Relaxed structures: P4/ncc Sr3SiO5(101) on Fm-3m LiI(100)

2 cells of Sr3SiO5(101) on 10 of LiI(100), with [010] along [01-2]; the film is strained by +4.2% and −3.3% in the plane and +0.1% along its normal. The learned potential PET-MAD placed the film on the substrate, for up to three pairs of terminations. DFT then relaxed up to 6 Å on each side of the interface, with the rest of the substrate held and the rest of the film rigid, and the same atoms of each slab alone.

The interface (70 I, 70 Li, 140 O, 28 Si and 84 Sr atoms), relaxed in r2SCAN+rVV10:
392
Lattice="4.2215 12.6645 0 -12.6645 4.2215 0 0 0 53.76" pbc="T T F"
I -2.106 2.107 6.699
I -10.549 6.328 6.699
I -6.327 6.328 6.699
I -2.106 6.328 6.699
I -10.549 10.55 6.699
I -6.327 10.55 6.699
I -2.106 10.55 6.699
I 2.116 10.55 6.699
I -6.327 14.771 6.699
I -2.106 14.771 6.699
Li -12.659 4.223 6.965
Li -8.438 4.223 6.965
Li -4.216 4.223 6.965
Li 0.005 4.223 6.965
Li -8.438 8.444 6.965
Li -4.216 8.444 6.965
Li 0.005 8.444 6.965
Li -8.438 12.666 6.965
Li -4.216 12.666 6.965
Li 0.005 12.666 6.965
Li -6.319 2.118 9.627
Li -2.097 2.118 9.627
Li -10.54 6.339 9.627
Li -6.319 6.339 9.627
Li -2.097 6.339 9.627
Li -10.54 10.561 9.627
Li -6.319 10.561 9.627
Li -2.097 10.561 9.627
Li 2.124 10.561 9.627
Li -6.319 14.782 9.627
I -12.661 4.219 9.759
I -8.44 4.219 9.759
I -4.218 4.219 9.759
I 0.003 4.219 9.759
I -8.44 8.441 9.759
I -4.218 8.441 9.759
I 0.003 8.441 9.759
I -8.44 12.662 9.759
I -4.218 12.662 9.759
I 0.003 12.662 9.759
Li 0 0 12.677
I -6.332 2.111 12.677
I -2.111 2.111 12.677
Li -8.443 4.221 12.677
Li -4.221 4.221 12.677
Li 0 4.221 12.677
I -10.554 6.332 12.677
I -6.332 6.332 12.677
I -2.111 6.332 12.677
I 2.111 6.332 12.677
Li -8.443 8.443 12.677
Li -4.222 8.443 12.677
Li 0 8.443 12.677
I -6.332 10.554 12.677
I -2.111 10.554 12.677
I 2.111 10.554 12.677
Li -8.443 12.665 12.677
Li -4.221 12.665 12.677
Li 0 12.665 12.677
I -6.332 14.775 12.677
I 0 0 15.662
Li -6.332 2.111 15.662
Li -2.111 2.111 15.662
I -8.443 4.221 15.662
I -4.221 4.221 15.662
I 0 4.221 15.662
Li -10.554 6.332 15.662
Li -6.332 6.332 15.662
Li -2.111 6.332 15.662
Li 2.111 6.332 15.662
I -8.443 8.443 15.662
I -4.222 8.443 15.662
I 0 8.443 15.662
Li -6.332 10.554 15.662
Li -2.111 10.554 15.662
Li 2.111 10.554 15.662
I -8.443 12.665 15.662
I -4.221 12.665 15.662
I 0 12.665 15.662
Li -6.332 14.775 15.662
Li 0 0 18.647
I -6.332 2.111 18.647
I -2.111 2.111 18.647
Li -8.443 4.221 18.647
Li -4.221 4.221 18.647
Li 0 4.221 18.647
I -10.554 6.332 18.647
I -6.332 6.332 18.647
I -2.111 6.332 18.647
I 2.111 6.332 18.647
Li -8.443 8.443 18.647
Li -4.222 8.443 18.647
Li 0 8.443 18.647
I -6.332 10.554 18.647
I -2.111 10.554 18.647
I 2.111 10.554 18.647
Li -8.443 12.665 18.647
Li -4.221 12.665 18.647
Li 0 12.665 18.647
I -6.332 14.775 18.647
Li -6.359 2.198 21.429
Li 2.036 10.579 21.422
Li -2.256 2.157 21.514
Li -10.498 6.436 21.507
Li -6.287 6.389 21.537
Li -2.03 10.486 21.542
I 0.021 12.671 21.508
I -4.19 12.819 21.494
Li -6.339 14.828 21.488
I -8.375 8.385 21.552
I -4.204 8.447 21.616
I 0.117 8.356 21.624
I -0.062 4.113 21.667
I 4.186 12.669 21.723
I -8.495 12.786 21.662
I -4.349 4.171 21.784
Li -10.556 10.274 21.825
Li -6.331 10.434 21.785
I -8.542 4.242 21.911
Li -2.234 6.229 21.865
Li -3.933 12.328 24.094
Li -0.43 8.202 24.287
Li -0.306 0.325 24.42
I -1.891 10.64 24.362
Li -8.752 12.32 24.435
I -6.206 11.148 24.546
I -2.203 6.287 24.731
I -10.208 9.91 24.688
I -2.771 1.261 25.121
I -7.794 14.873 25.538
I -11.47 6.445 25.702
I -6.21 7.293 25.729
I -3.46 14.36 25.736
Li -5.053 2.722 25.777
Li -3.48 8.712 25.829
Li -9.715 3.736 25.904
Li -1.39 3.921 25.912
I 1.532 9.057 25.948
Li -7.778 9.488 25.897
Li 0.213 11.439 26.042
O -4.911 3.231 27.411
O -3.054 9.373 27.404
O -7.972 9.887 27.643
O -9.964 3.624 27.67
O -1.661 4.135 27.67
O -0.441 10.995 27.68
Sr -2.915 11.66 27.994
Sr -5.051 5.425 28.094
Sr -12.461 4.44 28.221
Sr -10.379 10.818 28.177
O -5.68 11.44 28.371
O -7.728 5.112 28.49
O -0.137 6.122 28.496
Sr -1.06 8.645 28.537
O 1.823 12.351 28.463
Sr -3.056 2.337 28.671
Si -1.62 5.424 28.664
O -2.849 6.49 28.663
Si -7.198 10.901 28.669
Si -9.25 4.585 28.767
Si 0.258 11.934 28.795
Sr -5.93 13.993 28.809
Sr -6.572 2.482 28.922
Sr -8.056 7.629 28.866
O -8.232 12.164 28.941
Sr 0.635 3.458 29.035
Sr -4.646 8.867 28.951
O -0.756 13.201 29.022
O -10.285 5.84 29.055
Sr 2.759 9.85 29.065
O -0.683 1.75 29.838
O 1.446 8.157 29.854
O -3.797 13.366 29.9
O -5.856 7.016 29.981
O -6.964 9.986 30.027
O -9.078 3.653 30.105
O -4.685 4.042 30.191
O -1.562 4.79 30.187
O -9.978 9.343 30.201
O -2.658 10.423 30.165
O 0.419 11.136 30.213
O -7.872 15.673 30.195
Sr -7.172 5.16 31.132
Sr 0.245 6.299 31.094
Sr -5.086 11.518 31.087
Sr 2.334 12.609 31.129
O -1.67 8.07 31.168
O -6.692 13.475 31.221
O -3.657 1.766 31.341
Sr -3.524 6.174 31.342
O -8.776 7.148 31.251
Sr -1.475 12.551 31.424
Si -4.608 3.097 31.518
Sr -10.895 5.151 31.517
Si -9.904 8.319 31.496
Si -2.542 9.437 31.462
Sr -8.802 11.487 31.485
Si -7.796 14.656 31.495
O -11.436 7.758 31.592
O -9.338 14.12 31.595
O -6.183 2.71 31.797
O -4.115 9.096 31.801
Sr -1.27 3.235 31.942
Sr -6.555 8.527 31.933
Sr 0.815 9.568 31.929
Sr -4.435 14.844 31.919
O -3.883 3.902 32.735
O -1.743 10.163 32.69
O -6.796 10.829 32.849
O -0.526 0.951 32.938
O -8.882 4.48 32.876
O 1.585 7.283 32.938
O -9.402 8.967 32.919
O -7.292 15.3 32.919
O -1.011 5.406 33.095
O 1.1 11.738 33.095
O -6.137 5.979 33.227
O -4.026 12.311 33.227
Sr -3.446 1.394 34.007
Sr -8.698 6.661 34.001
O -3.79 7.08 34.032
Sr -1.335 7.726 34.007
Sr -6.587 12.993 34.001
O -1.679 13.413 34.032
O -11.236 6.427 34.316
O -9.125 12.76 34.316
Si -0.08 1.566 34.385
Sr -6.442 3.683 34.379
Sr 1.017 4.761 34.392
Si -5.374 6.833 34.393
Si 2.031 7.898 34.385
Sr -4.331 10.015 34.379
Sr 3.128 11.094 34.392
Si -3.263 13.165 34.393
O -6.251 8.22 34.472
O -4.141 14.553 34.472
O -1.254 2.658 34.743
O 0.857 8.99 34.743
Sr -10.199 3.638 34.761
Sr -2.792 4.692 34.761
Sr -8.089 9.97 34.761
Sr -0.681 11.024 34.761
O 0.057 0.422 35.548
O 2.168 6.754 35.548
O -4.422 3.031 35.67
O -2.311 9.364 35.67
O -8.267 5.072 35.837
O -5.343 6.074 35.839
O -6.156 11.404 35.837
O -3.232 12.406 35.839
O -9.187 8.114 36.004
O -7.076 14.447 36.004
O -1.004 6.501 36.128
O 1.107 12.834 36.128
O 0.304 4.261 36.931
Sr -10.819 6.454 36.913
Sr -3.411 7.507 36.913
O 2.415 10.593 36.931
Sr -8.708 12.786 36.913
Sr -1.3 13.839 36.913
O -7.356 2.926 37.203
O -5.245 9.258 37.203
Sr -1.965 2.16 37.283
Si -8.237 4.313 37.283
Si -0.866 5.357 37.29
Sr -7.165 7.462 37.298
Sr 0.146 8.493 37.283
Si -6.126 10.645 37.283
Si 1.245 11.689 37.29
Sr -5.055 13.795 37.298
O -2.375 4.72 37.362
O -0.265 11.052 37.362
O -9.821 4.064 37.643
O -7.71 10.396 37.643
Sr -4.915 4.483 37.675
Sr -10.167 9.75 37.67
Sr -2.804 10.816 37.675
Sr -8.057 16.082 37.67
O -7.474 5.166 38.45
O -5.364 11.498 38.45
O 0.063 1.517 38.581
O 2.174 7.849 38.581
O -0.417 5.972 38.737
O 1.694 12.305 38.737
O -4.205 2.177 38.755
O -2.094 8.51 38.755
O -4.69 6.632 38.912
O -2.579 12.964 38.912
O -9.816 7.205 39.044
O -7.705 13.537 39.044
Sr -7.125 2.621 39.824
Sr 0.288 3.666 39.818
O -7.469 8.307 39.849
Sr -5.014 8.953 39.824
Sr 2.398 9.998 39.818
O -5.358 14.639 39.849
O -2.25 3.432 40.133
O -0.14 9.765 40.133
Si -3.759 2.792 40.202
Sr -10.121 4.909 40.196
Sr -2.662 5.988 40.209
Si -9.053 8.059 40.21
Si -1.648 9.124 40.202
Sr -8.01 11.241 40.196
Sr -0.551 12.32 40.209
Si -6.942 14.391 40.21
O -9.931 9.447 40.289
O -7.82 15.779 40.289
Sr -1.214 0.642 40.578
O -4.933 3.884 40.56
Sr -6.471 5.918 40.578
Sr 0.897 6.975 40.578
O -2.822 10.217 40.56
Sr -4.36 12.251 40.578
O -3.622 1.648 41.365
O -1.511 7.98 41.365
O -8.101 4.258 41.487
O -5.99 10.59 41.487
O -11.946 6.298 41.654
O -9.022 7.3 41.656
O -9.835 12.63 41.654
O -6.912 13.632 41.656
O -0.202 5.119 41.821
O 1.909 11.452 41.821
O -4.683 7.728 41.945
O -2.572 14.06 41.945
Sr -1.797 3.486 42.703
O -3.424 5.391 42.747
Sr -7.074 8.695 42.669
Sr 0.313 9.819 42.703
O -1.314 11.724 42.747
Sr -4.963 15.028 42.669
O -10.99 4.144 42.958
O -8.879 10.477 42.958
Si -11.914 5.482 43.072
Si -4.446 6.623 43.133
Sr -10.87 8.691 43.121
Si -9.803 11.815 43.072
Si -2.336 12.956 43.133
Sr -8.759 15.024 43.121
Sr -5.674 3.403 43.297
Sr -3.563 9.736 43.297
O -0.839 0.976 43.353
O 1.271 7.308 43.353
Sr -8.575 5.731 43.483
O -5.959 6.048 43.464
Sr -1.181 6.747 43.509
Sr -6.464 12.063 43.483
O -3.848 12.38 43.464
Sr 0.929 13.079 43.509
O -8.018 3.512 44.372
O -11.28 6.244 44.393
O -3.689 7.345 44.386
O -5.907 9.845 44.372
O -9.17 12.576 44.393
O -1.578 13.677 44.386
O -0.592 4.461 44.602
O -8.629 7.922 44.625
O 1.519 10.793 44.602
O -6.518 14.254 44.625
O -3.192 2.673 44.764
O -1.081 9.005 44.764
Sr -10.577 3.687 45.504
Sr -8.466 10.019 45.504
Sr -1.072 1.834 45.719
Sr -3.114 4.938 45.705
Sr 1.039 8.166 45.719
Sr -1.003 11.27 45.705
O 1.727 5.386 45.767
O 3.837 11.718 45.767
Si -7.698 3.845 45.968
Si 0.129 4.973 46.007
Si -5.587 10.177 45.968
Si 2.24 11.305 46.007
O -6.077 3.947 46.072
O -3.966 10.28 46.072
O -8.454 5.326 46.162
Sr -6.191 6.731 46.163
O -6.344 11.658 46.162
Sr -4.08 13.063 46.163
O -0.731 6.335 46.338
Sr -10.112 7.194 46.299
O 1.379 12.667 46.338
Sr -8.001 13.527 46.299
Sr -4.881 1.811 46.618
Sr -2.77 8.144 46.618
O -6.425 9.08 46.804
O -4.314 15.412 46.804
O 0.122 3.644 46.955
O 2.233 9.976 46.955
O -4.118 6.398 47.097
O -2.007 12.73 47.097

The strained slab of P4/ncc Sr3SiO5(101) alone (140 O, 28 Si and 84 Sr atoms), relaxed in r2SCAN+rVV10:
252
Lattice="4.2215 12.6645 0 -12.6645 4.2215 0 0 0 33.6" pbc="T T F"
O -5.043 3.154 7.024
O -2.932 9.486 7.024
O -10.082 3.474 7.162
O -7.971 9.806 7.162
O -1.577 3.901 7.275
O 0.533 10.234 7.275
Sr -5.06 5.363 7.49
Sr -2.95 11.695 7.49
Sr -12.428 4.406 7.77
O -7.783 5.083 7.779
Sr -10.318 10.739 7.77
O -5.672 11.415 7.779
Sr -3.176 2.149 7.905
O -0.099 6.003 7.926
Sr -1.066 8.481 7.905
O 2.012 12.336 7.926
O -2.829 6.341 7.995
O -0.718 12.673 7.995
Si -9.303 4.55 8.105
Si -1.599 5.281 8.113
Si -7.192 10.883 8.105
Si 0.512 11.613 8.113
O -10.315 5.862 8.296
O -8.204 12.194 8.296
Sr -6.74 2.609 8.389
Sr -8.128 7.63 8.359
Sr -4.629 8.942 8.389
Sr -6.017 13.963 8.359
Sr 0.61 3.44 8.572
Sr 2.721 9.773 8.572
O -5.941 7.074 9.312
O -3.83 13.406 9.312
O -0.508 1.66 9.454
O -9.076 3.763 9.546
O 1.603 7.992 9.454
O -6.965 10.095 9.546
O -4.803 4.224 9.741
O -1.555 4.833 9.711
O -9.957 9.284 9.675
O -2.692 10.556 9.741
O 0.556 11.165 9.711
O -7.846 15.616 9.675
O -3.796 1.762 10.533
O -1.685 8.094 10.532
Sr -7.18 5.191 10.592
Sr 0.235 6.281 10.591
Sr -5.07 11.524 10.592
Sr 2.345 12.613 10.591
O -8.828 7.104 10.742
O -6.717 13.436 10.741
Sr -3.487 6.166 10.776
Sr -1.376 12.498 10.776
Si -4.655 3.113 10.927
Si -2.544 9.446 10.927
Sr -10.921 5.157 10.974
Si -9.921 8.302 10.999
Sr -8.81 11.489 10.974
Si -7.81 14.634 10.998
O -11.461 7.784 11.106
O -9.35 14.116 11.106
O -6.224 2.728 11.253
O -4.113 9.06 11.252
Sr -1.291 3.223 11.419
Sr -6.551 8.548 11.391
Sr 0.82 9.556 11.419
Sr -4.441 14.881 11.391
O -3.832 3.758 12.187
O -1.721 10.091 12.187
O -0.536 0.946 12.423
O -8.89 4.472 12.359
O 1.575 7.278 12.423
O -9.412 8.963 12.405
O -6.779 10.804 12.359
O -7.301 15.295 12.405
O -1.021 5.401 12.581
O 1.09 11.733 12.581
O -6.147 5.974 12.713
O -4.036 12.306 12.713
Sr -3.456 1.389 13.492
Sr -8.708 6.656 13.487
O -3.8 7.076 13.518
Sr -1.345 7.722 13.492
Sr -6.597 12.989 13.487
O -1.689 13.408 13.518
O -11.246 6.423 13.801
O -9.135 12.755 13.801
Si -0.09 1.561 13.871
Sr -6.452 3.678 13.865
Sr 1.007 4.757 13.878
Si -5.384 6.828 13.879
Si 2.021 7.893 13.871
Sr -4.341 10.01 13.865
Sr 3.118 11.089 13.878
Si -3.273 13.16 13.879
O -6.261 8.216 13.958
O -4.151 14.548 13.958
O -1.264 2.653 14.228
Sr -10.209 3.633 14.247
Sr -2.802 4.687 14.247
O 0.847 8.986 14.228
Sr -8.099 9.965 14.247
Sr -0.691 11.019 14.247
O 0.047 0.417 15.034
O 2.158 6.749 15.034
O -4.432 3.027 15.155
O -2.321 9.359 15.155
O -8.277 5.067 15.323
O -5.353 6.069 15.324
O -6.166 11.399 15.323
O -3.242 12.401 15.324
O -9.197 8.11 15.49
O -7.086 14.442 15.49
O -1.014 6.497 15.614
O 1.097 12.829 15.614
O 0.294 4.256 16.416
Sr -10.829 6.449 16.399
Sr -3.421 7.502 16.399
O 2.405 10.589 16.416
Sr -8.718 12.781 16.399
Sr -1.31 13.834 16.399
O -7.366 2.921 16.688
O -5.255 9.254 16.688
Sr -1.975 2.156 16.768
Si -8.247 4.308 16.769
O -2.385 4.715 16.848
Si -0.876 5.352 16.776
Sr -7.175 7.458 16.784
Sr 0.136 8.488 16.768
Si -6.136 10.64 16.769
O -0.275 11.048 16.848
Si 1.235 11.684 16.776
Sr -5.065 13.79 16.784
O -9.831 4.059 17.128
O -7.72 10.391 17.128
Sr -4.925 4.479 17.161
Sr -10.177 9.745 17.155
Sr -2.814 10.811 17.161
Sr -8.067 16.077 17.155
O -7.484 5.161 17.936
O -5.374 11.493 17.936
O 0.053 1.512 18.066
O 2.164 7.845 18.066
O -4.215 2.172 18.24
O -0.427 5.968 18.222
O -2.104 8.505 18.24
O 1.684 12.3 18.222
O -4.7 6.627 18.398
O -2.589 12.96 18.398
O -9.826 7.2 18.53
O -7.715 13.533 18.53
Sr -7.135 2.616 19.309
Sr 0.278 3.661 19.304
O -7.479 8.302 19.335
Sr -5.024 8.948 19.309
Sr 2.388 9.993 19.304
O -5.368 14.634 19.335
O -2.26 3.428 19.619
O -0.15 9.76 19.619
Si -3.769 2.787 19.688
Sr -10.131 4.904 19.682
Sr -2.672 5.983 19.695
Si -9.063 8.054 19.696
Si -1.658 9.12 19.688
Sr -8.02 11.237 19.682
Sr -0.561 12.316 19.695
Si -6.952 14.387 19.696
O -9.941 9.442 19.775
O -7.83 15.774 19.775
O -4.943 3.88 20.045
O -2.832 10.212 20.045
Sr -1.224 0.638 20.064
Sr -6.481 5.913 20.064
Sr 0.887 6.97 20.064
Sr -4.37 12.246 20.064
O -3.632 1.643 20.851
O -1.521 7.976 20.851
O -8.111 4.253 20.973
O -6 10.585 20.973
O -11.956 6.293 21.14
O -9.032 7.295 21.142
O -9.845 12.626 21.14
O -6.922 13.628 21.142
O -0.211 5.115 21.307
O 1.899 11.447 21.307
O -4.693 7.723 21.431
O -2.582 14.055 21.431
Sr -1.807 3.482 22.189
O -3.434 5.387 22.233
Sr -7.084 8.691 22.155
Sr 0.303 9.814 22.189
O -1.324 11.719 22.233
Sr -4.973 15.023 22.155
O -11 4.14 22.443
O -8.889 10.472 22.443
Si -11.924 5.478 22.558
Si -4.456 6.619 22.619
Sr -10.88 8.687 22.607
Si -9.813 11.81 22.558
Si -2.346 12.951 22.619
Sr -8.769 15.019 22.607
O -0.849 0.971 22.839
Sr -5.684 3.399 22.782
O 1.262 7.303 22.839
Sr -3.573 9.731 22.782
O -5.969 6.043 22.949
O -3.858 12.376 22.949
Sr -8.585 5.726 22.969
Sr -1.191 6.743 22.994
Sr -6.474 12.058 22.969
Sr 0.919 13.075 22.994
O -8.028 3.508 23.858
O -11.29 6.239 23.879
O -3.699 7.34 23.872
O -5.917 9.84 23.858
O -9.18 12.572 23.879
O -1.589 13.673 23.872
O -0.601 4.456 24.088
O -8.639 7.917 24.111
O 1.509 10.789 24.088
O -6.528 14.249 24.111
O -3.202 2.668 24.25
O -1.091 9 24.25
Sr -10.587 3.682 24.99
Sr -8.476 10.014 24.99
Sr -1.082 1.829 25.205
Sr -3.124 4.933 25.191
Sr 1.029 8.162 25.205
Sr -1.013 11.265 25.191
O 1.717 5.381 25.253
O 3.827 11.713 25.253
Si -7.708 3.84 25.453
Si 0.119 4.968 25.493
Si -5.597 10.172 25.453
Si 2.23 11.301 25.493
O -6.087 3.943 25.557
O -8.464 5.321 25.648
Sr -6.2 6.727 25.648
O -3.976 10.275 25.557
O -6.354 11.653 25.648
Sr -4.09 13.059 25.648
O -0.741 6.33 25.824
Sr -10.122 7.19 25.785
O 1.369 12.662 25.824
Sr -8.011 13.522 25.785
Sr -4.891 1.807 26.103
Sr -2.78 8.139 26.103
O -6.435 9.075 26.29
O -4.324 15.408 26.29
O 0.112 3.639 26.441
O 2.223 9.972 26.441
O -4.128 6.393 26.583
O -2.017 12.726 26.583
